Relaxed point defects in NaYSe2 (R-3m)

Each is one defect in a periodic cell, named by the atoms that it adds and removes. Nearby atoms may have rearranged, and its site needn't be the most stable one. Unless it was free, the lattice is the bulk crystal's, which may come from another functional.

Y in place of one Se atom (Na12Se23Y13, charge +1, atomic moments summing to 1.1 μB), loosely relaxed in r2SCAN+rVV10:
48
Lattice="-8.2269 2.3749 -6.8676 -2.0567 -8.3122 -6.8676 -10.2837 1.1875 6.8676" pbc="T T T"
Y -10.336 -3.564 -10.234
Se -6.089 -5.979 -8.69
Se -12.392 -2.312 -8.726
Se -8.243 -2.339 -8.68
Y -10.262 -5.879 -6.971
Na -13.015 -4.423 -7.028
Na -7.568 -4.421 -6.958
Na -20.543 -4.739 -6.869
Na -16.58 -4.737 -6.863
Na -10.275 -1.143 -6.899
Se -8.283 -7.069 -5.214
Se -10.257 -3.614 -5.194
Se -12.338 -0.003 -5.078
Se -4.1 -7.131 -5.028
Se -14.491 -3.513 -5.008
Se -6.059 -3.492 -5.015
Se -8.225 0.026 -5.008
Se -18.571 -3.599 -4.941
Y -14.374 -5.933 -3.498
Y -6.179 -5.908 -3.504
Y -12.369 -2.37 -3.483
Y -8.198 -2.385 -3.485
Y -4.027 -2.331 -3.451
Y -14.411 1.159 -3.498
Y -10.29 -5.943 -3.423
Y -16.506 -2.411 -3.391
Y -10.298 1.193 -3.429
Y -6.184 1.16 -3.338
Se -12.337 -4.735 -1.879
Se -8.217 -4.747 -1.855
Se -6.13 -1.258 -1.851
Se -14.399 -1.183 -1.857
Se -10.304 -1.24 -1.895
Se -1.987 -1.148 -1.863
Se -16.447 2.36 -1.884
Se -12.427 2.385 -1.915
Na -8.231 -0.685 -0.129
Na -10.326 -3.666 0.007
Na -14.29 -3.566 -0.002
Na -6.173 -3.563 -0.016
Na -12.383 -0.018 -0.037
Na -4.07 -0.014 -0.03
Na -16.421 0.092 0.005
Se -10.197 1.225 1.623
Se -12.304 -2.396 1.826
Se -14.398 1.231 1.833
Se -8.245 -2.484 1.854
Y -10.278 -1.186 3.383

Y in place of one Se atom (Na12Se23Y13, charge +3), loosely relaxed in r2SCAN+rVV10:
48
Lattice="-8.2269 2.3749 -6.8676 -2.0567 -8.3122 -6.8676 -10.2837 1.1875 6.8676" pbc="T T T"
Y -10.298 -3.571 -10.328
Se -6.175 -5.994 -8.688
Se -12.314 -2.36 -8.73
Se -8.281 -2.352 -8.689
Na -13.058 -4.406 -7.011
Na -16.541 -4.755 -6.862
Na -7.556 -4.361 -6.944
Na -10.272 -1.117 -6.914
Na -8.232 2.375 -6.857
Y -10.271 -5.929 -6.81
Se -8.317 -7.061 -5.202
Se -10.274 -3.671 -5.206
Se -4.11 -7.127 -5.05
Se -12.344 -0.001 -5.083
Se -8.225 0.007 -5.051
Se -18.549 -3.581 -5.018
Se -14.505 -3.519 -4.989
Se -6.038 -3.482 -4.99
Y -14.425 -5.912 -3.456
Y -6.118 -5.893 -3.493
Y -12.41 -2.362 -3.471
Y -8.169 -2.352 -3.493
Y -14.424 1.117 -3.47
Y -10.293 1.182 -3.494
Y -6.188 1.188 -3.458
Y -16.521 -2.41 -3.384
Y -4.02 -2.324 -3.419
Y -10.258 -5.919 -3.228
Se -12.356 -4.731 -1.872
Se -8.175 -4.72 -1.854
Se -10.312 -1.225 -1.944
Se -6.146 -1.171 -1.865
Se -1.97 -1.138 -1.876
Se -16.446 2.356 -1.871
Se -12.39 2.372 -1.945
Se -14.413 -1.199 -1.846
Na -8.292 -0.787 -0.143
Na -12.388 -0.028 -0.075
Na -14.309 -3.558 -0.001
Na -10.331 -3.631 0.003
Na -6.147 -3.549 -0.01
Na -4.047 -0.026 -0.048
Na -16.406 0.073 -0.004
Se -10.176 1.249 1.64
Se -12.298 -2.376 1.811
Se -14.379 1.225 1.814
Se -8.245 -2.488 1.876
Y -10.276 -1.225 3.412

Y in place of one Se atom (Na12Se23Y13, charge +5), relaxed in r2SCAN+rVV10:
48
Lattice="-8.2269 2.3749 -6.8676 -2.0567 -8.3122 -6.8676 -10.2837 1.1875 6.8676" pbc="T T T"
Y -10.293 -3.322 -10.599
Se -6.294 -6.03 -8.707
Se -12.243 -2.444 -8.735
Se -8.369 -2.432 -8.71
Na -16.483 -4.752 -6.873
Na -13.091 -4.411 -6.947
Na -7.477 -4.31 -6.896
Na -10.285 -1.153 -6.935
Na -8.239 2.37 -6.863
Y -10.22 -5.903 -6.592
Se -12.484 -0.083 -5.179
Se -8.312 -7.058 -5.141
Se -4.095 -7.137 -5.062
Se -10.267 -3.668 -5.141
Se -8.23 0.023 -5.061
Se -18.583 -3.603 -5.028
Se -14.528 -3.534 -4.943
Se -6.008 -3.468 -4.925
Y -10.514 1.056 -3.754
Y -5.97 1.063 -3.728
Y -6.099 -5.898 -3.469
Y -8.157 -2.334 -3.469
Y -14.394 -5.9 -3.397
Y -16.548 -2.428 -3.375
Y -12.447 -2.391 -3.431
Y -4.016 -2.322 -3.353
Y -14.461 1.106 -3.43
Y -10.253 -5.918 -3.128
Se -10.3 -1.142 -1.974
Se -12.306 2.338 -1.973
Se -6.181 -1.069 -1.867
Se -12.361 -4.714 -1.804
Se -8.153 -4.708 -1.822
Se -14.443 -1.212 -1.825
Se -1.971 -1.137 -1.832
Se -16.435 2.341 -1.806
Na -12.333 0.005 -0.17
Na -8.315 -0.816 -0.083
Na -4.086 -0.018 -0.069
Na -10.297 -3.589 -0.006
Na -6.21 -3.582 -0.03
Na -14.349 -3.527 -0.004
Na -16.401 0.03 -0.001
Se -12.296 -2.205 1.738
Se -14.229 1.142 1.742
Se -10.142 1.273 1.679
Se -8.267 -2.497 1.925
Y -10.253 -1.201 3.469

Y in place of one Se atom (Na12Se23Y13, charge -1, atomic moments summing to 1.1 μB), relaxed in r2SCAN+rVV10:
48
Lattice="-8.2269 2.3749 -6.8676 -2.0567 -8.3122 -6.8676 -10.2837 1.1875 6.8676" pbc="T T T"
Na -10.282 -5.94 -13.7
Y -10.307 -3.635 -10.216
Se -6.042 -5.965 -8.684
Se -12.369 -2.328 -8.714
Se -8.217 -2.294 -8.682
Y -10.254 -5.897 -7.229
Na -12.955 -4.459 -6.999
Na -7.594 -4.429 -6.974
Na -16.573 -4.737 -6.868
Na -10.276 -1.13 -6.882
Se -8.301 -7.079 -5.242
Se -10.273 -3.646 -5.238
Se -12.295 0.021 -5.05
Se -4.124 -7.147 -5.018
Se -18.533 -3.578 -4.985
Se -14.498 -3.514 -5.025
Se -6.073 -3.498 -5.015
Se -8.248 0.013 -5
Y -14.394 -5.941 -3.518
Y -6.177 -5.926 -3.508
Y -12.354 -2.36 -3.507
Y -8.221 -2.365 -3.497
Y -14.39 1.162 -3.51
Y -10.285 -5.947 -3.448
Y -16.501 -2.406 -3.382
Y -4.053 -2.323 -3.45
Y -6.27 1.235 -3.254
Y -10.156 1.265 -3.205
Se -12.327 -4.761 -1.897
Se -8.224 -4.746 -1.876
Se -10.336 -1.311 -1.868
Se -1.99 -1.15 -1.87
Se -16.453 2.377 -1.891
Se -12.474 2.408 -1.876
Se -14.39 -1.18 -1.85
Se -6.145 -1.247 -1.821
Na -8.281 -0.663 -0.118
Na -10.328 -3.668 0
Na -14.288 -3.59 0.002
Na -6.142 -3.555 -0.017
Na -12.372 -0.005 -0.035
Na -4.067 -0.022 -0.018
Na -16.436 0.104 0.014
Se -10.21 1.22 1.634
Se -8.241 -2.488 1.847
Se -12.319 -2.395 1.804
Se -14.42 1.227 1.818
Y -10.283 -1.188 3.365

Y in place of one Se atom (Na12Se23Y13, charge +2, atomic moments summing to 0.6 μB), loosely relaxed in r2SCAN+rVV10:
48
Lattice="-8.2269 2.3749 -6.8676 -2.0567 -8.3122 -6.8676 -10.2837 1.1875 6.8676" pbc="T T T"
Y -10.305 -3.534 -10.35
Se -6.14 -5.998 -8.702
Se -12.329 -2.394 -8.722
Se -8.28 -2.365 -8.688
Na -13.047 -4.48 -7.003
Y -10.202 -5.788 -6.948
Na -16.561 -4.745 -6.881
Na -7.509 -4.38 -6.941
Na -10.283 -1.139 -6.891
Se -8.316 -7.063 -5.223
Se -10.276 -3.624 -5.175
Se -12.342 -0.003 -5.063
Se -4.106 -7.149 -5.033
Se -18.549 -3.592 -5.005
Se -14.502 -3.516 -5
Se -6.038 -3.484 -4.969
Se -8.24 0.026 -5.017
Y -14.364 -5.933 -3.492
Y -6.175 -5.918 -3.499
Y -12.397 -2.375 -3.461
Y -8.192 -2.372 -3.467
Y -14.443 1.144 -3.493
Y -6.142 1.153 -3.455
Y -10.301 -5.968 -3.364
Y -16.502 -2.405 -3.384
Y -4.032 -2.337 -3.401
Y -10.321 1.176 -3.422
Se -12.344 -4.74 -1.867
Se -8.212 -4.745 -1.866
Se -10.315 -1.24 -1.901
Se -1.988 -1.153 -1.853
Se -16.454 2.351 -1.86
Se -12.445 2.373 -1.933
Se -14.406 -1.183 -1.83
Se -6.152 -1.187 -1.848
Na -8.283 -0.672 -0.105
Na -12.324 -7.122 -0.013
Na -14.299 -3.569 -0.003
Na -10.323 -3.641 -0.01
Na -6.157 -3.563 -0.018
Na -12.354 0.006 -0.043
Na -4.068 -0.026 -0.027
Na -16.427 0.083 0.008
Se -10.157 1.258 1.64
Se -8.253 -2.494 1.85
Se -12.309 -2.362 1.81
Se -14.37 1.204 1.814
Y -10.265 -1.18 3.385

Y in place of one Se atom (Na12Se23Y13, charge +4, atomic moments summing to 0.4 μB), relaxed in r2SCAN+rVV10:
48
Lattice="-8.2269 2.3749 -6.8676 -2.0567 -8.3122 -6.8676 -10.2837 1.1875 6.8676" pbc="T T T"
Y -10.293 -3.433 -10.465
Se -6.225 -6.009 -8.694
Se -12.285 -2.396 -8.732
Se -8.317 -2.387 -8.695
Na -13.062 -4.404 -6.971
Na -16.516 -4.75 -6.868
Na -7.523 -4.344 -6.911
Na -10.275 -1.132 -6.92
Y -10.253 -5.922 -6.706
Se -8.315 -7.059 -5.186
Se -10.269 -3.671 -5.187
Se -4.1 -7.134 -5.053
Se -12.406 -0.037 -5.128
Se -8.23 0.019 -5.052
Se -18.566 -3.592 -5.021
Se -14.519 -3.52 -4.967
Se -6.025 -3.477 -4.956
Y -10.42 1.111 -3.618
Y -6.065 1.117 -3.596
Y -6.115 -5.898 -3.482
Y -12.422 -2.378 -3.456
Y -8.167 -2.344 -3.482
Y -14.44 1.12 -3.454
Y -14.408 -5.907 -3.435
Y -16.532 -2.419 -3.377
Y -4.021 -2.32 -3.389
Y -10.256 -5.92 -3.195
Se -10.304 -1.189 -1.947
Se -6.163 -1.128 -1.864
Se -1.971 -1.137 -1.859
Se -12.354 2.361 -1.946
Se -12.358 -4.725 -1.843
Se -8.168 -4.715 -1.84
Se -14.423 -1.201 -1.838
Se -16.442 2.349 -1.842
Na -8.292 -0.799 -0.102
Na -12.363 -0.009 -0.11
Na -4.061 -0.023 -0.054
Na -10.317 -3.615 -0.003
Na -6.172 -3.563 -0.023
Na -14.332 -3.544 0
Na -0.007 -0.001 0.004
Na -16.409 0.05 -0.001
Se -10.166 1.257 1.652
Se -12.3 -2.301 1.776
Se -14.315 1.188 1.777
Se -8.252 -2.499 1.902
Y -10.264 -1.212 3.435

Y in place of one Na atom (Na11Se24Y13, charge +2), loosely relaxed in r2SCAN+rVV10:
48
Lattice="-8.2269 2.3749 -6.8676 -2.0567 -8.3122 -6.8676 -10.2837 1.1875 6.8676" pbc="T T T"
Y -10.284 -3.529 -10.269
Se -10.282 -5.939 -8.725
Se -6.177 -5.924 -8.707
Se -12.352 -2.384 -8.715
Se -8.218 -2.391 -8.71
Na -12.334 -4.761 -6.868
Na -8.249 -4.761 -6.869
Na -16.38 -4.743 -6.862
Na -4.147 -4.695 -6.868
Na -10.328 -1.247 -6.87
Na -6.139 -1.243 -6.868
Se -4.068 -7.154 -5.115
Se -18.559 -3.591 -5.113
Se -8.229 0.053 -5.114
Se -8.233 -7.143 -5.023
Se -14.383 -3.558 -5.023
Se -10.301 -3.562 -5.024
Se -6.179 -3.566 -5.05
Se -12.339 0 -5.041
Y -14.428 -5.925 -3.468
Y -10.269 -5.93 -3.466
Y -6.197 -5.921 -3.435
Y -16.425 -2.36 -3.422
Y -8.228 -2.41 -3.434
Y -4.145 -2.395 -3.449
Y -12.339 -2.34 -3.438
Y -14.366 1.168 -3.437
Y -10.304 1.175 -3.403
Y -6.138 1.17 -3.403
Se -12.34 -4.799 -1.758
Se -8.228 -4.754 -1.834
Se -14.391 -1.186 -1.822
Se -10.266 -1.193 -1.845
Se -6.184 -1.194 -1.848
Se -2.014 -1.164 -1.758
Se -16.496 2.398 -1.758
Se -12.336 2.392 -1.846
Na -6.171 -3.563 -0.002
Na -10.251 -3.508 0.004
Na -12.325 0.008 -0.003
Na -8.231 0.002 -0.002
Na -4.191 0.002 -0.006
Se -12.349 -2.361 1.836
Se -8.215 -2.368 1.846
Se -14.39 1.17 1.836
Se -10.287 1.186 1.851
Y -10.285 -1.22 3.4
Y -10.284 1.186 6.861

Na in place of one Y atom (Na24Se46Y22, charge -2), relaxed in r2SCAN+rVV10:
92
Lattice="0 2.3749 13.7353 12.3404 -2.3749 6.8676 10.2837 10.6871 0" pbc="T T T"
Se 2.056 1.185 1.833
Se 8.222 4.755 1.833
Se 10.285 8.315 1.839
Y 4.11 2.37 3.436
Y 8.232 2.368 3.432
Y 6.177 5.94 3.434
Y 10.283 5.938 3.432
Y 12.346 9.497 3.437
Y 16.463 9.49 3.442
Se 4.113 0.002 5.036
Se 8.218 0.02 5.03
Se 6.166 3.565 5.039
Se 10.284 3.565 5.042
Se 8.23 7.123 5.04
Se 12.329 7.124 5.038
Se 16.435 7.124 5.035
Se 10.285 10.682 5.036
Na 2.018 1.16 6.938
Na 6.172 1.178 6.876
Na 10.281 1.177 6.866
Na 14.403 1.177 6.858
Na 4.113 4.749 6.888
Na 8.221 4.751 6.877
Na 12.343 4.757 6.876
Na 16.462 4.754 6.867
Na 14.406 8.304 6.88
Na 18.502 8.325 6.855
Na 10.287 8.354 6.944
Se 10.297 -1.19 8.703
Se 4.123 2.373 8.687
Se 8.235 2.372 8.697
Se 12.343 2.368 8.698
Se 16.462 2.368 8.698
Se 6.17 5.919 8.707
Se 10.287 5.919 8.689
Se 14.411 5.916 8.707
Se 18.517 5.934 8.703
Se 8.14 9.45 8.651
Se 12.43 9.446 8.652
Se 16.475 9.499 8.703
Y 8.222 -0.004 10.305
Y 12.344 -0.003 10.308
Y 2.023 3.498 10.302
Y 6.162 3.56 10.311
Y 10.284 3.571 10.313
Y 14.396 3.566 10.305
Y 16.448 7.133 10.297
Y 20.565 7.124 10.305
Y 8.264 7.188 10.303
Y 12.306 7.186 10.303
Na 10.28 10.69 10.294
Y 14.327 10.686 10.304
Se 6.189 1.178 11.899
Se 10.291 1.182 11.902
Se 14.407 1.181 11.905
Se 8.221 4.733 11.898
Se 12.356 4.731 11.899
Se 16.459 4.746 11.909
Se 4.118 4.768 11.899
Se 6.166 8.313 11.919
Se 14.411 8.302 11.918
Se 18.515 8.308 11.906
Se 10.287 8.211 11.951
Se 12.426 11.924 11.952
Na 4.126 2.384 13.718
Na 8.234 2.371 13.729
Na 12.345 2.392 13.746
Na 6.18 5.941 13.717
Na 10.287 5.929 13.724
Na 14.393 5.945 13.744
Na 8.278 9.527 13.665
Na 12.302 9.528 13.669
Na 16.453 9.506 13.737
Na 10.277 13.007 13.665
Na 18.497 5.931 13.754
Na 20.61 9.478 13.805
Se 12.342 0.105 15.516
Se 6.168 3.564 15.564
Se 10.273 3.581 15.572
Se 14.407 3.579 15.576
Se 12.335 7.13 15.573
Se 16.437 7.135 15.574
Se 14.394 10.69 15.569
Se 18.5 10.698 15.556
Y 10.322 1.125 17.168
Y 12.344 4.739 17.162
Y 16.465 4.752 17.163
Y 14.405 8.314 17.17
Y 18.582 8.312 17.169
Se 12.341 2.389 18.785
Se 14.394 5.938 18.779
Se 20.479 9.553 18.819
